Relaxed surfaces of AgMnVO4 (Pnma)

Miller indices refer to the conventional cell with roughly a = 9.8 Å, b = 6.9 Å, c = 5.5 Å. A slab's termination, or an adsorbate's site, needn't be the most stable one. Unless it was free, the lattice is the bulk crystal's, which may come from another functional.

A (110) slab with OH added as an adsorbate (Ag16HMn16O65V16, net moment 1 μB), relaxed in r2SCAN+U with the first 28 atoms held:
114
Lattice="10.7269 0 0 0 11.7569 0 0 0 26.5946" pbc="T T F"
O 10.268 1.089 5.947
O 4.729 1.06 6.028
O 6.678 5.247 7.231
V 10.709 1.519 7.42
O 6.954 1.949 7.408
Ag 8.121 7.465 7.412
V 5.288 1.447 7.476
O 1.609 2.125 7.452
O 1.077 5.198 7.481
Ag 2.683 7.432 7.487
O 0.325 7.94 7.522
O 5.746 7.94 7.452
Mn 7.898 3.72 7.851
Mn 2.653 3.874 7.918
O 9.673 2.782 8.035
O 3.993 5.688 8.062
V 5.62 6.287 8.057
O 4.361 2.75 8.163
Ag 8.145 0.277 8.262
Ag 2.732 0.368 8.277
V 0.197 6.365 8.318
Mn 5.315 9.718 8.287
Mn 10.708 9.761 8.284
O 10.485 0.007 8.491
O 5.027 11.712 8.542
O 9.279 5.882 8.65
O 8.68 9.359 8.649
O 3.347 9.25 8.76
O 6.212 6.345 9.674
O 0.996 6.555 9.819
Ag 10.664 3.687 9.886
Ag 5.278 3.795 9.965
O 7.695 3.785 10.005
O 2.346 3.863 10.079
O 6.369 9.847 10.123
O 1.02 9.863 10.147
V 2.694 9.409 10.336
V 8.046 9.435 10.252
O 1.715 1.134 10.399
O 7.081 1.078 10.363
Mn 8.059 5.84 10.522
Mn 5.261 0.123 10.695
Mn 10.639 0.119 10.67
Mn 2.529 5.81 10.942
O 3.583 10.66 11.038
O 8.94 10.651 11.01
V 2.543 2.431 11.107
V 7.888 2.388 11.065
O 8.287 7.934 11.142
Ag 5.315 7.828 11.188
Ag 10.61 7.977 11.249
O 2.97 7.956 11.291
O 4.191 1.942 11.416
O 9.548 1.925 11.384
O 9.768 5.15 11.537
O 4.354 5.125 11.664
O 7.048 2.732 12.504
O 1.724 2.776 12.556
O 1.462 5.963 12.794
O 6.81 5.958 12.756
Ag 2.547 11.657 12.819
Ag 7.94 11.674 12.833
O 0.243 11.648 12.885
O 5.622 11.655 12.903
V 10.514 5.473 13.022
V 5.178 5.471 13.114
O 0.84 8.944 13.12
O 6.189 8.949 13.079
Mn 10.717 2.019 13.434
Mn 7.881 7.759 13.409
Mn 5.342 2.023 13.477
Mn 2.576 7.807 13.485
O 9.669 6.762 13.718
O 4.36 6.781 13.785
V 5.316 10.19 13.822
V 10.682 10.193 13.83
O 10.303 4.054 14.041
O 9.003 9.743 13.984
O 3.632 9.764 13.992
Ag 7.942 4.129 14.112
O 4.962 4.067 14.203
O 3.563 1.31 14.265
O 8.98 1.326 14.306
Ag 2.558 4.174 14.263
O 6.529 1.958 15.414
O 5.924 10.321 15.425
O 0.592 10.357 15.417
O 1.148 2.011 15.49
O 2.302 7.903 15.637
O 7.651 7.877 15.614
V 2.81 1.539 15.767
V 8.172 1.507 15.796
Ag 0.002 7.494 15.799
Mn 2.584 9.912 15.844
Mn 7.923 9.881 15.805
O 6.861 5.086 15.875
Ag 5.306 7.63 15.9
O 1.521 5.11 16.085
Mn 10.519 4.068 16.192
Mn 5.27 4.034 16.257
O 3.716 2.781 16.479
O 9.075 2.671 16.637
O 4.195 5.833 16.606
O 9.487 5.81 16.635
V 7.843 6.344 16.615
O 2.977 11.745 16.603
O 8.297 11.691 16.586
Ag 10.653 0.444 16.663
Ag 5.316 0.51 16.732
V 2.556 6.384 16.693
O 5.793 3.589 17.927
O 7.312 6.639 18.095
O 2.148 6.806 18.178
H 6.264 4.325 18.34

A (110) slab with O added as an adsorbate (Ag16Mn16O65V16), relaxed in r2SCAN+U with the first 28 atoms held:
113
Lattice="10.7269 0 0 0 11.7569 0 0 0 26.5946" pbc="T T F"
O 10.268 1.089 5.947
O 4.729 1.06 6.028
O 6.678 5.247 7.231
V 10.709 1.519 7.42
O 6.954 1.949 7.408
Ag 8.121 7.465 7.412
V 5.288 1.447 7.476
O 1.609 2.125 7.452
O 1.077 5.198 7.481
Ag 2.683 7.432 7.487
O 0.325 7.94 7.522
O 5.746 7.94 7.452
Mn 7.898 3.72 7.851
Mn 2.653 3.874 7.918
O 9.673 2.782 8.035
O 3.993 5.688 8.062
V 5.62 6.287 8.057
O 4.361 2.75 8.163
Ag 8.145 0.277 8.262
Ag 2.732 0.368 8.277
V 0.197 6.365 8.318
Mn 5.315 9.718 8.287
Mn 10.708 9.761 8.284
O 10.485 0.007 8.491
O 5.027 11.712 8.542
O 9.279 5.882 8.65
O 8.68 9.359 8.649
O 3.347 9.25 8.76
O 6.216 6.36 9.672
O 0.997 6.56 9.818
Ag 10.677 3.711 9.854
Ag 5.276 3.805 9.954
O 7.685 3.785 9.989
O 2.351 3.865 10.085
O 1.013 9.843 10.147
O 6.361 9.837 10.132
V 2.693 9.409 10.342
V 8.044 9.43 10.252
O 1.732 1.139 10.371
O 7.052 1.08 10.386
Mn 8.055 5.839 10.526
Mn 10.674 0.071 10.65
Mn 5.243 0.104 10.697
Mn 2.535 5.821 10.942
V 7.892 2.391 11.048
O 8.934 10.651 11.003
V 2.547 2.427 11.1
O 8.294 7.935 11.15
O 3.542 10.674 11.059
Ag 5.331 7.843 11.225
O 9.568 1.906 11.316
O 2.979 7.963 11.306
Ag 10.623 7.965 11.286
O 4.191 1.939 11.444
O 9.768 5.137 11.52
O 4.37 5.153 11.625
O 1.707 2.74 12.548
O 7.132 2.766 12.505
O 1.458 5.922 12.792
O 6.832 5.966 12.784
O 0.327 11.591 12.799
Ag 7.903 11.608 12.834
Ag 2.631 0.015 12.931
O 5.577 11.652 12.903
V 10.511 5.434 13.011
V 5.188 5.462 13.095
Mn 10.611 2.032 13.202
O 0.859 8.902 13.178
O 6.209 8.96 13.153
Mn 5.35 2.045 13.447
Mn 7.903 7.742 13.421
Mn 2.595 7.809 13.511
O 9.678 6.728 13.716
O 4.33 6.746 13.813
V 0.004 10.205 13.833
V 5.324 10.212 13.871
O 10.274 3.994 13.996
O 9.058 9.728 14.023
O 3.64 9.778 14.032
O 5.032 4.066 14.127
Ag 2.631 4.127 14.224
O 9.176 1.115 14.277
O 3.531 1.529 14.418
Ag 7.816 4.13 14.351
O 6.663 1.712 15.08
O 0.685 10.429 15.396
O 5.927 10.407 15.466
O 7.656 7.804 15.629
V 8.236 1.391 15.679
Ag 0.021 7.457 15.73
O 2.374 7.925 15.721
Ag 5.36 7.505 15.79
Mn 7.911 9.837 15.813
O 1.193 2.105 15.858
Mn 2.645 9.972 15.887
V 2.854 1.643 15.973
O 1.543 5.142 15.971
Mn 10.579 3.972 16.134
O 6.796 5.03 16.294
O 9.013 2.678 16.473
O 9.516 5.731 16.583
O 8.348 11.636 16.596
O 3.103 0.046 16.672
Ag 10.655 0.42 16.724
Mn 5.19 4.111 16.683
O 4.205 5.764 16.723
V 7.911 6.343 16.741
V 2.542 6.365 16.695
Ag 5.468 0.671 16.847
O 3.694 2.932 16.76
O 5.982 2.672 17.57
O 2.029 6.687 18.167
O 7.636 6.86 18.222

A (110) slab with O added as an adsorbate (Ag16Mn16O65V16, net moment 2 μB), relaxed in r2SCAN+U with the first 28 atoms held:
113
Lattice="10.7269 0 0 0 11.7569 0 0 0 26.5946" pbc="T T F"
O 10.268 1.089 5.947
O 4.729 1.06 6.028
O 6.678 5.247 7.231
V 10.709 1.519 7.42
O 6.954 1.949 7.408
Ag 8.121 7.465 7.412
V 5.288 1.447 7.476
O 1.609 2.125 7.452
O 1.077 5.198 7.481
Ag 2.683 7.432 7.487
O 0.325 7.94 7.522
O 5.746 7.94 7.452
Mn 7.898 3.72 7.851
Mn 2.653 3.874 7.918
O 9.673 2.782 8.035
O 3.993 5.688 8.062
V 5.62 6.287 8.057
O 4.361 2.75 8.163
Ag 8.145 0.277 8.262
Ag 2.732 0.368 8.277
V 0.197 6.365 8.318
Mn 5.315 9.718 8.287
Mn 10.708 9.761 8.284
O 10.485 0.007 8.491
O 5.027 11.712 8.542
O 9.279 5.882 8.65
O 8.68 9.359 8.649
O 3.347 9.25 8.76
O 6.206 6.348 9.679
O 0.993 6.557 9.82
Ag 10.664 3.695 9.886
Ag 5.28 3.804 9.968
O 7.699 3.789 9.998
O 2.345 3.875 10.073
O 6.365 9.845 10.124
O 1.017 9.856 10.148
V 2.692 9.407 10.337
V 8.042 9.432 10.251
O 1.72 1.145 10.395
O 7.085 1.09 10.389
Mn 8.06 5.844 10.503
Mn 5.259 0.123 10.686
Mn 10.647 0.113 10.669
Mn 2.518 5.813 10.959
O 8.94 10.647 11.005
O 3.569 10.665 11.033
V 2.548 2.444 11.099
V 7.907 2.403 11.072
O 8.273 7.932 11.148
Ag 5.318 7.828 11.215
O 2.968 7.959 11.303
Ag 10.601 7.976 11.254
O 9.569 1.931 11.378
O 4.197 1.957 11.408
O 9.747 5.166 11.539
O 4.343 5.123 11.68
O 1.729 2.795 12.547
O 7.095 2.777 12.515
O 1.434 5.956 12.808
O 6.782 5.967 12.812
Ag 7.914 11.645 12.817
Ag 2.568 11.697 12.826
O 0.276 11.605 12.852
O 5.6 11.657 12.864
V 10.481 5.472 13.031
V 5.152 5.466 13.141
O 0.818 8.909 13.146
O 6.169 8.965 13.121
Mn 0.001 2.019 13.407
Mn 5.363 2.037 13.435
Mn 7.859 7.759 13.416
Mn 2.563 7.828 13.495
O 9.643 6.757 13.743
O 4.305 6.765 13.821
V 5.296 10.226 13.834
V 10.686 10.189 13.839
O 10.244 4.047 14.036
O 9.009 9.736 14.014
O 3.61 9.78 14.004
O 4.971 4.072 14.225
O 9.08 1.193 14.277
O 3.596 1.359 14.271
Ag 7.838 4.14 14.273
Ag 2.529 4.213 14.251
O 6.613 1.771 15.198
O 1.112 1.901 15.391
O 0.621 10.355 15.42
O 5.887 10.425 15.427
O 7.543 7.872 15.591
V 8.219 1.428 15.723
V 2.777 1.58 15.734
O 2.339 7.93 15.705
Ag 10.673 7.564 15.783
Mn 7.859 9.881 15.801
Ag 5.211 7.614 15.855
Mn 2.615 9.973 15.861
O 6.723 5.091 16.077
O 1.397 5.192 16.054
Mn 10.37 4.168 16.18
O 3.489 2.977 16.425
Mn 5.108 4.078 16.408
O 9.039 2.682 16.541
O 3.023 0.066 16.614
O 4.124 5.736 16.643
O 8.337 11.659 16.603
Ag 10.659 0.422 16.702
O 9.39 5.9 16.683
V 2.482 6.384 16.703
V 7.733 6.407 16.687
Ag 5.351 0.775 16.861
O 5.849 2.931 17.446
O 7.259 6.878 18.136
O 2.068 6.757 18.194

A (110) slab with O added as an adsorbate (Ag16Mn16O65V16), relaxed in r2SCAN+U with the first 28 atoms held:
113
Lattice="10.7269 0 0 0 11.7569 0 0 0 26.5946" pbc="T T F"
O 10.268 1.089 5.947
O 4.729 1.06 6.028
O 6.678 5.247 7.231
V 10.709 1.519 7.42
O 6.954 1.949 7.408
Ag 8.121 7.465 7.412
V 5.288 1.447 7.476
O 1.609 2.125 7.452
O 1.077 5.198 7.481
Ag 2.683 7.432 7.487
O 0.325 7.94 7.522
O 5.746 7.94 7.452
Mn 7.898 3.72 7.851
Mn 2.653 3.874 7.918
O 9.673 2.782 8.035
O 3.993 5.688 8.062
V 5.62 6.287 8.057
O 4.361 2.75 8.163
Ag 8.145 0.277 8.262
Ag 2.732 0.368 8.277
V 0.197 6.365 8.318
Mn 5.315 9.718 8.287
Mn 10.708 9.761 8.284
O 10.485 0.007 8.491
O 5.027 11.712 8.542
O 9.279 5.882 8.65
O 8.68 9.359 8.649
O 3.347 9.25 8.76
O 6.232 6.342 9.664
Ag 10.684 3.706 9.843
O 0.989 6.562 9.821
Ag 5.276 3.79 9.956
O 7.678 3.77 10.019
O 2.354 3.85 10.085
O 6.374 9.849 10.115
O 1.017 9.864 10.15
V 2.697 9.423 10.342
V 8.051 9.431 10.253
O 1.73 1.126 10.38
O 7.059 1.07 10.37
Mn 8.066 5.823 10.555
Mn 5.253 0.105 10.707
Mn 10.678 0.056 10.663
Mn 2.536 5.816 10.916
O 8.938 10.646 11.023
V 2.56 2.41 11.098
V 7.879 2.369 11.062
Ag 5.299 7.822 11.129
O 8.313 7.926 11.13
O 3.56 10.674 11.07
O 9.559 1.895 11.315
O 2.966 7.967 11.29
Ag 10.636 7.98 11.299
O 4.197 1.919 11.431
O 9.797 5.085 11.538
O 4.366 5.161 11.603
O 7.118 2.684 12.547
O 1.735 2.719 12.561
O 6.859 5.929 12.691
O 1.498 5.941 12.775
Ag 7.964 11.612 12.903
O 0.286 11.655 12.87
O 5.644 11.673 12.943
Ag 2.63 0.028 12.962
V 10.561 5.435 13.011
O 6.221 8.935 12.959
V 5.212 5.468 13.052
Mn 10.608 2.06 13.16
O 0.851 8.941 13.181
Mn 7.908 7.736 13.373
Mn 2.615 7.8 13.479
Mn 5.388 1.995 13.555
O 9.708 6.729 13.68
O 4.404 6.756 13.788
V 5.343 10.138 13.762
O 3.648 9.761 13.934
V 0.003 10.229 13.876
O 10.385 4.01 14.04
O 5.042 4.052 14.094
O 9.061 9.792 14.102
Ag 2.634 4.051 14.246
Ag 7.964 4.168 14.157
O 9.084 1.355 14.317
O 3.58 1.493 14.48
O 5.943 10.143 15.356
O 0.712 10.439 15.428
O 6.626 1.92 15.509
O 7.725 7.746 15.5
O 2.392 7.933 15.636
Ag 0.08 7.513 15.74
V 8.28 1.623 15.783
Mn 2.692 9.931 15.839
Ag 5.402 7.633 15.919
O 1.702 5.138 15.987
Mn 7.894 9.708 15.956
V 3.024 1.571 16.104
O 1.402 2.204 16.134
O 7.029 5.001 16.054
Mn 10.725 4.041 16.206
Mn 5.233 4.144 16.269
O 9.117 2.8 16.637
O 9.676 5.794 16.614
V 8.017 6.313 16.628
O 8.561 11.715 16.559
Ag 0.131 0.498 16.727
V 2.635 6.429 16.692
O 3.173 11.677 16.72
O 4.296 5.902 16.755
O 4.086 2.604 16.911
Ag 5.476 0.173 17.023
O 7.579 11.104 17.474
O 2.085 6.804 18.142
O 7.556 6.809 18.078

A (110) slab with O2H added as an adsorbate (Ag16HMn16O66V16, net moment 1 μB), relaxed in r2SCAN+U with the first 28 atoms held:
115
Lattice="10.7269 0 0 0 11.7569 0 0 0 26.5946" pbc="T T F"
O 10.268 1.089 5.947
O 4.729 1.06 6.028
O 6.678 5.247 7.231
V 10.709 1.519 7.42
O 6.954 1.949 7.408
Ag 8.121 7.465 7.412
V 5.288 1.447 7.476
O 1.609 2.125 7.452
O 1.077 5.198 7.481
Ag 2.683 7.432 7.487
O 0.325 7.94 7.522
O 5.746 7.94 7.452
Mn 7.898 3.72 7.851
Mn 2.653 3.874 7.918
O 9.673 2.782 8.035
O 3.993 5.688 8.062
V 5.62 6.287 8.057
O 4.361 2.75 8.163
Ag 8.145 0.277 8.262
Ag 2.732 0.368 8.277
V 0.197 6.365 8.318
Mn 5.315 9.718 8.287
Mn 10.708 9.761 8.284
O 10.485 0.007 8.491
O 5.027 11.712 8.542
O 9.279 5.882 8.65
O 8.68 9.359 8.649
O 3.347 9.25 8.76
O 6.215 6.347 9.672
O 0.995 6.556 9.819
Ag 10.662 3.687 9.887
Ag 5.283 3.792 9.957
O 7.697 3.782 10.008
O 2.341 3.857 10.081
O 6.371 9.848 10.124
O 1.021 9.864 10.148
V 2.695 9.41 10.337
V 8.048 9.435 10.252
O 1.72 1.129 10.403
O 7.083 1.075 10.361
Mn 8.055 5.836 10.532
Mn 5.262 0.12 10.693
Mn 10.643 0.118 10.672
Mn 2.527 5.808 10.936
O 8.944 10.65 11.011
O 3.583 10.66 11.041
V 2.545 2.428 11.111
V 7.894 2.383 11.064
O 8.29 7.935 11.142
Ag 5.314 7.833 11.182
Ag 10.611 7.976 11.248
O 2.97 7.956 11.29
O 4.194 1.941 11.42
O 9.552 1.919 11.38
O 9.769 5.146 11.544
O 4.356 5.132 11.637
O 7.058 2.721 12.507
O 1.729 2.769 12.561
O 6.819 5.954 12.732
O 1.465 5.959 12.794
Ag 2.554 11.665 12.827
Ag 7.947 11.677 12.832
O 0.246 11.646 12.898
O 5.629 11.654 12.906
V 10.518 5.471 13.027
V 5.183 5.466 13.088
O 0.845 8.939 13.119
O 6.192 8.945 13.078
Mn 7.884 7.753 13.401
Mn 5.343 2.026 13.466
Mn 10.726 2.014 13.459
Mn 2.583 7.801 13.478
O 9.672 6.759 13.725
O 4.364 6.771 13.773
V 5.321 10.188 13.82
V 10.684 10.185 13.832
O 9.005 9.739 13.98
O 3.638 9.761 13.989
Ag 7.948 4.128 14.103
O 10.313 4.054 14.05
O 4.974 4.058 14.159
O 3.585 1.307 14.283
O 8.962 1.34 14.309
Ag 2.575 4.167 14.265
O 0.587 10.333 15.424
O 5.931 10.32 15.422
O 1.148 1.991 15.476
O 6.536 2.012 15.487
O 2.322 7.888 15.636
O 7.656 7.877 15.618
V 2.806 1.519 15.778
V 8.183 1.516 15.815
Ag 0.016 7.512 15.787
Mn 2.586 9.894 15.842
Mn 7.929 9.885 15.799
O 6.919 5.081 15.89
Ag 5.32 7.603 15.87
O 1.535 5.097 16.084
Mn 10.52 4.082 16.202
Mn 5.275 4.017 16.269
O 3.692 2.744 16.531
O 4.21 5.812 16.609
V 7.863 6.352 16.62
O 2.965 11.72 16.606
O 8.299 11.692 16.589
Ag 10.66 0.428 16.666
Ag 5.312 0.488 16.71
O 9.117 2.656 16.65
O 9.512 5.839 16.659
V 2.572 6.369 16.691
O 5.639 3.588 18.083
O 7.298 6.628 18.108
O 2.161 6.789 18.177
O 6.875 3.937 18.586
H 6.795 4.898 18.773

A (110) slab with O added as an adsorbate (Ag16Mn16O65V16), relaxed in r2SCAN+U with the first 28 atoms held:
113
Lattice="10.7269 0 0 0 11.7569 0 0 0 26.5946" pbc="T T F"
O 10.268 1.089 5.947
O 4.729 1.06 6.028
O 6.678 5.247 7.231
V 10.709 1.519 7.42
O 6.954 1.949 7.408
Ag 8.121 7.465 7.412
V 5.288 1.447 7.476
O 1.609 2.125 7.452
O 1.077 5.198 7.481
Ag 2.683 7.432 7.487
O 0.325 7.94 7.522
O 5.746 7.94 7.452
Mn 7.898 3.72 7.851
Mn 2.653 3.874 7.918
O 9.673 2.782 8.035
O 3.993 5.688 8.062
V 5.62 6.287 8.057
O 4.361 2.75 8.163
Ag 8.145 0.277 8.262
Ag 2.732 0.368 8.277
V 0.197 6.365 8.318
Mn 5.315 9.718 8.287
Mn 10.708 9.761 8.284
O 10.485 0.007 8.491
O 5.027 11.712 8.542
O 9.279 5.882 8.65
O 8.68 9.359 8.649
O 3.347 9.25 8.76
O 6.229 6.365 9.665
O 1 6.556 9.817
Ag 10.649 3.739 9.858
Ag 5.275 3.823 9.909
O 7.667 3.789 10.023
O 2.348 3.868 10.081
O 1.018 9.833 10.133
O 6.357 9.836 10.135
O 1.701 1.147 10.307
O 7.032 1.073 10.336
V 2.695 9.403 10.345
V 8.047 9.438 10.255
Mn 10.644 0.093 10.612
Mn 8.067 5.842 10.589
Mn 5.256 0.05 10.7
Mn 2.557 5.833 10.932
V 7.837 2.372 11.048
O 8.904 10.676 11.008
V 2.517 2.409 11.059
O 3.536 10.67 11.083
Ag 5.36 7.856 11.233
O 8.331 7.953 11.155
O 9.509 1.926 11.329
O 3.014 7.953 11.291
Ag 10.652 7.954 11.315
O 4.167 1.901 11.394
O 4.404 5.128 11.606
O 9.817 5.112 11.577
O 1.679 2.694 12.511
O 7.034 2.651 12.524
O 6.911 5.949 12.673
O 0.256 11.72 12.701
O 1.536 5.955 12.797
Ag 7.963 11.689 12.915
V 5.28 5.447 13.033
Ag 2.639 11.679 13
O 5.62 11.67 12.967
V 10.59 5.457 13.054
O 6.271 8.948 13.145
O 0.986 9.008 13.075
Mn 10.564 2.057 13.206
Mn 5.174 2.02 13.281
Mn 8.018 7.804 13.444
Mn 2.667 7.823 13.543
O 9.743 6.728 13.724
V 0.065 10.285 13.704
O 4.464 6.731 13.761
V 5.427 10.193 13.929
O 9.125 9.803 13.99
O 5.128 4.012 14.077
O 10.418 4.018 14.079
Ag 2.724 4.08 14.063
Ag 8.015 4.074 14.079
O 3.774 9.782 14.182
O 8.99 1.438 14.377
O 3.507 1.504 14.436
O 0.798 10.706 15.152
O 6.198 10.365 15.469
O 2.605 7.775 15.665
O 7.934 7.844 15.659
Ag 5.63 7.396 15.779
O 1.722 5.018 15.888
Mn 8.19 9.891 15.866
V 2.873 1.638 16.041
V 8.47 1.598 15.992
O 6.828 2.122 15.999
O 1.272 2.359 16.015
O 7.226 5.083 15.98
Mn 2.439 9.817 16.101
Mn 0.179 3.979 16.203
Mn 5.494 3.952 16.216
Ag 5.364 0.425 16.539
O 4.386 5.679 16.64
V 2.761 6.262 16.607
V 8.273 6.297 16.62
O 2.91 0.031 16.707
O 9.464 2.809 16.695
O 9.948 5.626 16.677
O 8.645 11.738 16.689
O 4.009 2.607 16.834
Ag 0.165 7.524 17.325
Ag 0.103 11.481 17.258
O 0.829 9.487 17.501
O 2.213 6.578 18.103
O 7.838 6.637 18.115

A (110) slab with O2H added as an adsorbate (Ag16HMn16O66V16, net moment 1 μB), relaxed in r2SCAN+U with the first 28 atoms held:
115
Lattice="10.7269 0 0 0 11.7569 0 0 0 26.5946" pbc="T T F"
O 10.268 1.089 5.947
O 4.729 1.06 6.028
O 6.678 5.247 7.231
V 10.709 1.519 7.42
O 6.954 1.949 7.408
Ag 8.121 7.465 7.412
V 5.288 1.447 7.476
O 1.609 2.125 7.452
O 1.077 5.198 7.481
Ag 2.683 7.432 7.487
O 0.325 7.94 7.522
O 5.746 7.94 7.452
Mn 7.898 3.72 7.851
Mn 2.653 3.874 7.918
O 9.673 2.782 8.035
O 3.993 5.688 8.062
V 5.62 6.287 8.057
O 4.361 2.75 8.163
Ag 8.145 0.277 8.262
Ag 2.732 0.368 8.277
V 0.197 6.365 8.318
Mn 5.315 9.718 8.287
Mn 10.708 9.761 8.284
O 10.485 0.007 8.491
O 5.027 11.712 8.542
O 9.279 5.882 8.65
O 8.68 9.359 8.649
O 3.347 9.25 8.76
O 6.234 6.353 9.663
O 0.994 6.553 9.82
Ag 10.676 3.704 9.856
Ag 5.269 3.79 9.954
O 7.673 3.777 10.015
O 2.361 3.851 10.086
O 1.02 9.85 10.139
O 6.365 9.85 10.127
O 1.737 1.124 10.342
V 2.696 9.413 10.343
V 8.047 9.439 10.252
O 7.035 1.068 10.379
Mn 10.672 0.082 10.637
Mn 8.062 5.828 10.565
Mn 5.234 0.095 10.718
Mn 2.539 5.81 10.921
O 8.929 10.665 11.001
V 2.545 2.401 11.091
V 7.863 2.373 11.061
O 8.312 7.941 11.142
O 3.551 10.659 11.096
Ag 5.327 7.846 11.155
O 9.537 1.906 11.322
O 2.981 7.952 11.283
Ag 10.628 7.957 11.278
O 4.185 1.911 11.449
O 9.8 5.096 11.55
O 4.388 5.185 11.592
O 1.675 2.703 12.525
O 7.094 2.698 12.538
O 6.878 5.958 12.699
O 1.514 5.91 12.797
O 0.305 11.663 12.77
Ag 7.918 11.636 12.864
V 10.569 5.422 13.026
V 5.231 5.489 13.041
O 5.594 11.643 13.023
Ag 2.65 11.749 13.005
O 0.913 8.937 13.104
O 6.19 8.923 13.061
Mn 10.577 2.013 13.214
Mn 7.948 7.768 13.39
Mn 5.356 2.008 13.518
Mn 2.649 7.827 13.463
O 9.734 6.725 13.703
V 0.013 10.225 13.749
O 4.415 6.769 13.787
O 9.062 9.744 13.934
V 5.337 10.127 13.89
O 10.379 3.997 14.055
O 5.041 4.071 14.068
O 3.656 9.73 14.139
Ag 2.629 4.045 14.173
Ag 7.982 4.128 14.168
O 9.033 1.289 14.322
O 3.532 1.565 14.429
O 0.645 10.485 15.292
O 6.608 2.052 15.521
O 6.047 10.158 15.453
O 2.353 7.75 15.629
O 7.877 7.826 15.595
V 8.248 1.474 15.833
Ag 0.015 7.522 15.762
Ag 5.527 7.572 15.828
Mn 8.088 9.835 15.822
V 2.925 1.624 16.046
O 1.262 2.136 16.024
O 7.035 5.086 16.017
Mn 2.499 9.937 16.03
O 1.74 5.042 16.057
Mn 10.694 3.904 16.209
Mn 5.342 4.025 16.201
Ag 5.464 0.357 16.624
O 9.719 5.696 16.638
O 4.276 5.869 16.648
V 2.648 6.341 16.647
O 8.285 11.661 16.595
O 3.17 0.008 16.667
O 9.165 2.58 16.711
V 8.092 6.317 16.656
O 3.928 2.732 16.848
Ag 0.114 0.377 17.041
O 1.49 9.43 17.796
O 7.632 6.738 18.126
O 2.121 6.801 18.253
O 0.616 10.291 18.286
H 1.789 7.718 18.384

A (110) slab with O2H added as an adsorbate (Ag16HMn16O66V16, net moment 1 μB), relaxed in r2SCAN+U with the first 28 atoms held:
115
Lattice="10.7269 0 0 0 11.7569 0 0 0 26.5946" pbc="T T F"
O 10.268 1.089 5.947
O 4.729 1.06 6.028
O 6.678 5.247 7.231
V 10.709 1.519 7.42
O 6.954 1.949 7.408
Ag 8.121 7.465 7.412
V 5.288 1.447 7.476
O 1.609 2.125 7.452
O 1.077 5.198 7.481
Ag 2.683 7.432 7.487
O 0.325 7.94 7.522
O 5.746 7.94 7.452
Mn 7.898 3.72 7.851
Mn 2.653 3.874 7.918
O 9.673 2.782 8.035
O 3.993 5.688 8.062
V 5.62 6.287 8.057
O 4.361 2.75 8.163
Ag 8.145 0.277 8.262
Ag 2.732 0.368 8.277
V 0.197 6.365 8.318
Mn 5.315 9.718 8.287
Mn 10.708 9.761 8.284
O 10.485 0.007 8.491
O 5.027 11.712 8.542
O 9.279 5.882 8.65
O 8.68 9.359 8.649
O 3.347 9.25 8.76
O 6.229 6.351 9.665
O 0.989 6.566 9.82
Ag 10.68 3.703 9.852
Ag 5.272 3.793 9.961
O 7.678 3.777 10.013
O 2.355 3.856 10.087
O 6.369 9.845 10.124
O 1.018 9.855 10.149
V 2.696 9.415 10.343
V 8.05 9.433 10.252
O 1.734 1.129 10.365
O 7.055 1.074 10.378
Mn 10.674 0.079 10.647
Mn 8.059 5.831 10.552
Mn 5.247 0.107 10.706
Mn 2.53 5.817 10.921
O 8.94 10.657 11
V 2.553 2.412 11.098
V 7.881 2.379 11.063
O 8.316 7.934 11.137
O 3.559 10.668 11.072
Ag 5.31 7.837 11.153
O 9.556 1.907 11.327
O 2.97 7.964 11.297
Ag 10.64 7.981 11.31
O 4.194 1.922 11.432
O 9.792 5.108 11.528
O 4.37 5.183 11.602
O 1.712 2.716 12.549
O 7.113 2.708 12.539
O 6.855 5.946 12.706
O 1.49 5.931 12.784
O 0.307 11.649 12.816
Ag 7.935 11.639 12.839
Ag 2.642 0.003 12.94
V 10.547 5.431 13.009
O 6.218 8.929 13.028
O 5.622 11.649 12.963
V 5.21 5.48 13.056
Mn 10.604 2.027 13.221
O 0.896 8.958 13.184
Mn 7.916 7.734 13.39
Mn 5.395 2.006 13.543
Mn 2.617 7.787 13.499
O 9.709 6.731 13.688
O 4.399 6.761 13.805
V 5.36 10.141 13.83
V 0.003 10.241 13.825
O 10.339 4 14.021
O 3.674 9.745 14.016
O 9.062 9.76 13.962
O 5.02 4.058 14.084
Ag 2.609 4.07 14.225
Ag 7.941 4.118 14.224
O 9.065 1.251 14.299
O 3.575 1.473 14.424
O 6.016 10.191 15.423
O 0.616 10.494 15.413
O 6.613 1.906 15.454
O 7.785 7.814 15.568
O 2.307 7.913 15.661
V 8.262 1.434 15.797
Ag 0.031 7.441 15.758
Mn 8.037 9.811 15.819
Mn 2.583 9.92 15.844
O 1.27 2.117 15.895
Ag 5.437 7.607 15.912
V 2.909 1.571 16.003
O 1.654 5.085 16.01
O 6.963 5.055 16.052
Mn 10.665 3.946 16.166
Mn 5.176 4.152 16.245
Ag 5.408 0.351 16.639
O 9.125 2.614 16.633
O 9.63 5.706 16.626
O 8.383 11.623 16.593
O 4.245 5.915 16.739
V 8.005 6.319 16.651
V 2.572 6.396 16.702
O 3.065 11.69 16.656
O 3.912 2.663 16.833
Ag 0.07 0.363 16.928
O 7.564 6.772 18.121
O 2.036 6.731 18.171
O 0.241 1.192 18.939
O 1.487 1.658 19.164
H 1.346 2.551 19.53
